Relaxed structures from a DFT study of these cases:
- the etch reaction NiCl2(s) + 2 Hhfac(g) → Ni(hfac)2(g) + 2 HCl(g) of bulk NiCl2 (R-3m)
- a top Ni atom (originally bonded to 5 Cl) carrying 1 hfac (the surface has 1 Cl fewer) on NiCl2(10-14)
- a top Ni atom (originally bonded to 5 Cl) carrying 2 hfac (the surface has 2 Cl fewer) on NiCl2(10-14)
- the reaction Ni(hfac)* + Cl* + Hhfac(g) → Ni(hfac)2* + HCl(g) at a top Ni atom (originally bonded to 5 Cl) on NiCl2(10-14)
- the reaction Ni(hfac)2* → Ni vacancy + Ni(hfac)2(g) at a top Ni atom (originally bonded to 5 Cl) on NiCl2(10-14)
- the reaction Ni* + 2 Cl* → Ni vacancy + NiCl2(g) at a top Ni atom (originally bonded to 5 Cl) on NiCl2(10-14)
- the reaction Ni* + 2 Cl* + 2 Hhfac(g) → Ni vacancy + Ni(hfac)2(g) + 2 HCl(g) at a top Ni atom (originally bonded to 5 Cl) on NiCl2(10-14)

They can include metastable forms and reference structures, such as a clean host or a free molecule. Learned potentials proposed many of the starting structures, and made any amorphous part.

A slab (C10Cl46F12H2Ni24O4, net moment 48 μB), relaxed in r2SCAN+rVV10 with the first 18 atoms held:
98
Lattice="12.4831 0 0 -4.6805 11.5724 0 0 0 27.5" pbc="T T F"
Cl 9.55 1.821 6
Cl 6.689 3.749 6
Cl 3.828 5.678 6
Cl 0.968 7.607 6
Cl -1.893 9.536 6
Cl 7.73 11.464 6
Cl 4.924 1.132 6.312
Cl 2.064 3.06 6.312
Cl -0.797 4.989 6.312
Cl 8.825 6.918 6.312
Cl 5.965 8.847 6.312
Cl 3.104 10.775 6.312
Ni 7.295 1.563 6.384
Ni 4.435 3.492 6.384
Ni 1.574 5.42 6.384
Ni -1.287 7.349 6.384
Ni 8.336 9.278 6.384
Ni 5.475 11.207 6.384
Ni 4.868 1.056 8.715
Cl 7.229 1.468 8.704
Ni 2.003 2.978 8.723
Cl 4.368 3.391 8.701
Ni -0.863 4.892 8.725
Cl 1.501 5.313 8.7
Ni 8.763 6.815 8.722
Cl -1.364 7.233 8.699
Cl 3.559 8.369 8.748
Ni 5.909 8.76 8.715
Cl 8.263 9.167 8.7
Cl 0.705 10.298 8.729
Ni 3.055 10.702 8.71
Cl 5.41 11.109 8.701
Cl 2.511 0.653 8.763
Cl -0.35 2.569 8.79
Cl 9.268 4.476 8.786
Cl 6.413 6.421 8.777
Cl 4.829 0.982 11.106
Cl 1.995 2.921 11.108
Cl -0.889 4.852 11.108
Cl 8.728 6.768 11.1
Cl 1.162 7.879 11.14
Ni 3.514 8.312 11.133
Cl 5.859 8.722 11.099
Cl -1.703 9.827 11.109
Ni 0.651 10.221 11.1
Cl 3.002 10.639 11.102
Ni 2.476 0.593 11.151
Ni -0.364 2.537 11.197
Ni 9.236 4.423 11.18
Cl 4.022 5.986 11.191
Ni 6.383 6.384 11.173
Cl 0.104 0.207 11.257
Cl 6.873 4.032 11.336
Cl 9.774 2.077 11.37
Ni -1.786 9.694 13.415
Cl 9.235 4.443 13.521
Ni 3.958 5.934 13.512
Ni 1.073 7.786 13.459
Cl 0.589 10.122 13.483
Ni 0.116 0.149 13.603
Cl 2.466 0.478 13.58
Cl -0.26 2.523 13.587
Cl 6.327 6.449 13.566
Cl 3.448 8.278 13.557
Cl 8.428 9.451 13.627
Ni 6.851 4.167 13.733
Ni 9.862 2.173 13.786
Cl -1.188 7.521 13.833
Cl 4.577 3.784 13.897
Cl 1.704 5.636 13.893
O 10.583 0.214 14.122
O 7.977 1.503 14.09
C 7.813 0.687 15.026
F 5.498 1.259 15.067
C 5.384 11.276 15.177
O 7.339 3.832 15.589
C 4.076 11.383 15.588
C 6.475 0.738 15.794
O 10.041 2.442 15.77
F 6.414 9.233 15.829
F 7.581 11.077 16
C 6.34 10.531 16.116
F 1.416 11.09 16.213
C 7.883 4.471 16.518
F 7.73 6.831 16.522
H 3.787 10.849 16.481
C 10.043 3.242 16.731
F 5.865 5.73 16.651
F 6.64 1.489 16.897
F -0.124 3.668 16.861
C 7.147 5.729 17.027
C 9.102 4.194 17.137
F 5.98 10.65 17.392
C -1.142 3.146 17.564
F 11.635 1.862 17.815
H 9.358 4.79 18
F 7.185 5.827 18.364
F -1.203 3.789 18.737

A slab (C10Cl46F12H2Ni24O4, net moment 48 μB), relaxed in r2SCAN+rVV10 with the first 18 atoms held:
98
Lattice="12.4831 0 0 -4.6805 11.5724 0 0 0 27.5" pbc="T T F"
Cl 9.55 1.821 6
Cl 6.689 3.749 6
Cl 3.828 5.678 6
Cl 0.968 7.607 6
Cl -1.893 9.536 6
Cl 7.73 11.464 6
Cl 4.924 1.132 6.312
Cl 2.064 3.06 6.312
Cl -0.797 4.989 6.312
Cl 8.825 6.918 6.312
Cl 5.965 8.847 6.312
Cl 3.104 10.775 6.312
Ni 7.295 1.563 6.384
Ni 4.435 3.492 6.384
Ni 1.574 5.42 6.384
Ni -1.287 7.349 6.384
Ni 8.336 9.278 6.384
Ni 5.475 11.207 6.384
Cl 2.488 0.652 8.741
Ni 4.861 1.05 8.707
Cl 7.223 1.471 8.705
Ni 1.999 2.971 8.72
Cl 4.355 3.383 8.708
Ni -0.861 4.901 8.736
Cl 1.5 5.297 8.701
Ni 8.773 6.815 8.736
Cl -1.353 7.23 8.698
Cl 3.56 8.374 8.716
Ni 5.91 8.757 8.708
Cl 8.265 9.17 8.695
Cl 0.69 10.299 8.694
Ni 3.048 10.701 8.706
Cl 5.406 11.117 8.7
Cl -0.37 2.56 8.783
Cl 6.438 6.417 8.765
Cl 9.298 4.48 8.856
Cl -1.754 9.771 11.044
Ni 2.454 0.539 11.116
Cl 4.793 0.955 11.088
Ni -0.381 2.545 11.121
Cl 1.943 2.883 11.144
Cl 4.032 5.98 11.112
Cl 8.749 6.808 11.112
Cl 1.154 7.876 11.068
Ni 3.512 8.307 11.101
Cl 5.856 8.729 11.07
Ni 0.619 10.195 11.059
Cl 2.973 10.635 11.082
Cl -0.833 4.845 11.154
Ni 6.396 6.376 11.163
Cl 0.065 0.225 11.268
Ni 9.278 4.491 11.309
Cl 6.972 4.045 11.363
Cl 9.856 2.165 11.602
Ni 3.972 5.909 13.431
Ni 1.074 7.782 13.386
Ni -1.827 9.544 13.356
Cl 0.483 10.074 13.426
Cl 2.413 0.304 13.504
Cl 6.281 6.485 13.504
Cl 3.425 8.26 13.496
Ni -4.559 11.478 13.55
Cl 4.604 3.741 13.739
Cl 9.276 4.596 13.685
Cl 1.692 5.643 13.737
Ni 6.907 4.163 13.825
Cl -1.172 7.406 13.76
Cl 8.413 9.279 13.77
Ni 9.842 2.298 14.052
Cl 5.812 11.563 14.194
O 7.463 2.239 14.268
O -0.658 2.614 14.276
F 1.93 2.896 14.358
F 2.938 11.207 14.43
C 7.011 1.733 15.35
C -0.184 2.948 15.406
C 1.34 2.862 15.54
C 7.267 0.233 15.565
O 6.746 4.61 15.736
O 9.474 2.556 15.947
F 1.488 11.196 16.049
F 1.635 1.672 16.122
F 1.852 3.817 16.317
C 6.374 2.363 16.405
F 8.245 0.036 16.461
C -0.84 3.252 16.591
C 6.351 3.753 16.553
C 10.288 3.005 16.784
H 6.016 1.752 17.22
H -0.245 3.577 17.43
F 4.411 4.419 17.688
C 5.747 4.319 17.85
F 8.821 4.314 18.076
F 6.219 5.529 18.129
C 9.667 3.274 18.165
F 8.973 2.211 18.58
F 5.967 3.522 18.904
F 10.583 3.567 19.093

A slab (C10Cl46F12H2Ni24O4, net moment 48 μB), relaxed in r2SCAN+rVV10 with the first 18 atoms held:
98
Lattice="12.4831 0 0 -4.6805 11.5724 0 0 0 27.5" pbc="T T F"
Cl 9.55 1.821 6
Cl 6.689 3.749 6
Cl 3.828 5.678 6
Cl 0.968 7.607 6
Cl -1.893 9.536 6
Cl 7.73 11.464 6
Cl 4.924 1.132 6.312
Cl 2.064 3.06 6.312
Cl -0.797 4.989 6.312
Cl 8.825 6.918 6.312
Cl 5.965 8.847 6.312
Cl 3.104 10.775 6.312
Ni 7.295 1.563 6.384
Ni 4.435 3.492 6.384
Ni 1.574 5.42 6.384
Ni -1.287 7.349 6.384
Ni 8.336 9.278 6.384
Ni 5.475 11.207 6.384
Ni 4.865 1.049 8.717
Cl 7.231 1.462 8.705
Cl -0.359 2.565 8.738
Ni 2.012 2.984 8.713
Cl 4.367 3.391 8.704
Ni -0.862 4.903 8.712
Cl 1.499 5.312 8.695
Ni 8.761 6.817 8.726
Cl -1.362 7.231 8.699
Cl 3.554 8.356 8.738
Ni 5.903 8.748 8.718
Cl 8.257 9.167 8.701
Cl 0.697 10.295 8.72
Ni 3.047 10.689 8.717
Cl 5.405 11.104 8.705
Cl 2.494 0.669 8.768
Cl 9.281 4.474 8.806
Cl 6.422 6.405 8.772
Cl 4.829 0.976 11.091
Ni -0.363 2.545 11.058
Cl 1.955 2.95 11.125
Cl -0.852 4.834 11.117
Cl 8.735 6.776 11.099
Cl 1.148 7.858 11.11
Ni 3.504 8.277 11.129
Cl 5.843 8.701 11.086
Cl -1.729 9.834 11.072
Ni 0.626 10.202 11.098
Cl 2.982 10.611 11.106
Ni 2.464 0.602 11.165
Ni 9.254 4.459 11.21
Cl 4.028 5.937 11.17
Ni 6.385 6.36 11.171
Cl 0.086 0.316 11.374
Cl 6.936 4.009 11.384
Cl 9.828 2.125 11.457
Ni 1.046 7.722 13.424
Ni -1.83 9.664 13.384
Cl 2.512 0.517 13.514
Ni 3.985 5.861 13.494
Cl 6.306 6.449 13.526
Cl 3.404 8.198 13.535
Cl 0.502 10.065 13.48
Cl 9.337 4.493 13.557
Cl 8.415 9.404 13.569
Cl -1.216 7.463 13.736
Ni 0.123 0.116 13.84
Ni 9.823 2.169 13.822
Ni 6.985 4.161 13.845
Cl 1.714 5.542 13.831
Cl 4.665 3.715 13.968
Cl 5.623 11.517 14.006
O -0.559 2.2 14.414
O 7.729 2.241 14.401
F 2.887 11.175 14.564
F -0.947 4.896 15.355
C 7.284 1.757 15.508
C -0.2 2.635 15.567
C 7.38 0.237 15.71
O -3.977 11.42 15.708
O 7.059 4.654 15.757
F 10.163 3.387 16.146
C -1.014 3.814 16.112
F 1.577 11.337 16.277
C 1.131 0.765 16.433
C 0.743 2.111 16.43
F 3.717 11.517 16.54
C 6.769 2.448 16.584
C 6.782 3.849 16.665
F -1.476 11.324 16.866
H 1.05 2.72 17.265
H 6.429 1.88 17.436
F -0.692 4.155 17.355
C 2.146 0.292 17.49
F 5.484 5.421 17.85
C 6.454 4.516 18.013
F 2.594 1.29 18.263
F -3.073 10.933 18.28
F 7.539 5.141 18.485
F 6.047 3.635 18.936

A slab (C10Cl46F12H2Ni24O4, net moment 48 μB), relaxed in r2SCAN+rVV10 with the first 18 atoms held:
98
Lattice="12.4831 0 0 -4.6805 11.5724 0 0 0 27.5" pbc="T T F"
Cl 9.55 1.821 6
Cl 6.689 3.749 6
Cl 3.828 5.678 6
Cl 0.968 7.607 6
Cl -1.893 9.536 6
Cl 7.73 11.464 6
Cl 4.924 1.132 6.312
Cl 2.064 3.06 6.312
Cl -0.797 4.989 6.312
Cl 8.825 6.918 6.312
Cl 5.965 8.847 6.312
Cl 3.104 10.775 6.312
Ni 7.295 1.563 6.384
Ni 4.435 3.492 6.384
Ni 1.574 5.42 6.384
Ni -1.287 7.349 6.384
Ni 8.336 9.278 6.384
Ni 5.475 11.207 6.384
Ni 4.868 1.055 8.717
Cl 7.228 1.468 8.704
Ni 2.003 2.978 8.724
Cl 4.367 3.391 8.702
Ni -0.862 4.891 8.728
Cl 1.499 5.313 8.7
Ni 8.763 6.813 8.724
Cl -1.365 7.233 8.699
Cl 3.56 8.368 8.747
Ni 5.909 8.758 8.716
Cl 8.262 9.163 8.701
Cl 0.706 10.297 8.729
Ni 3.057 10.7 8.712
Cl 5.411 11.109 8.7
Cl 2.513 0.652 8.767
Cl -0.351 2.568 8.794
Cl 9.27 4.477 8.787
Cl 6.415 6.418 8.779
Cl 4.833 0.979 11.107
Cl 1.994 2.918 11.11
Cl -0.886 4.853 11.11
Cl 8.73 6.766 11.104
Cl 1.161 7.886 11.141
Ni 3.515 8.313 11.134
Cl 5.862 8.721 11.099
Cl -1.707 9.829 11.109
Ni 0.652 10.223 11.099
Cl 3.009 10.639 11.102
Ni 2.473 0.592 11.151
Ni -0.366 2.537 11.199
Ni 9.236 4.425 11.184
Cl 4.02 5.989 11.195
Ni 6.382 6.385 11.175
Cl 0.094 0.206 11.257
Cl 6.871 4.034 11.343
Cl 9.768 2.082 11.374
Ni -1.785 9.699 13.415
Cl 9.238 4.448 13.53
Ni 3.958 5.939 13.515
Ni 1.075 7.789 13.461
Cl 0.588 10.125 13.483
Ni 0.111 0.15 13.602
Cl 2.461 0.481 13.575
Cl -0.263 2.521 13.588
Cl 6.328 6.456 13.568
Cl 3.446 8.282 13.558
Cl 8.43 9.455 13.629
Ni 6.856 4.175 13.742
Ni 9.855 2.175 13.791
Cl -1.186 7.525 13.831
Cl 4.581 3.791 13.908
Cl 1.702 5.639 13.896
O 10.573 0.216 14.124
O 7.963 1.514 14.092
C 7.795 0.692 15.021
F 5.48 1.264 15.065
C 5.362 11.264 15.168
O 7.343 3.847 15.599
C 4.052 11.377 15.574
C 6.459 0.746 15.792
O 10.037 2.427 15.773
F 6.376 9.2 15.77
F 7.544 11.035 16.018
C 6.302 10.489 16.098
F 1.399 11.1 16.217
C 7.901 4.482 16.524
F 7.785 6.842 16.483
H 3.758 10.832 16.459
C 10.036 3.213 16.747
F 5.904 5.775 16.662
F 6.627 1.501 16.892
F -0.097 3.399 16.898
C 7.192 5.761 17.02
C 9.111 4.182 17.149
F 5.923 10.566 17.371
C -1.178 3.051 17.612
F 11.448 1.764 17.968
H 9.374 4.771 18.014
F 7.251 5.886 18.354
F -1.185 3.785 18.731
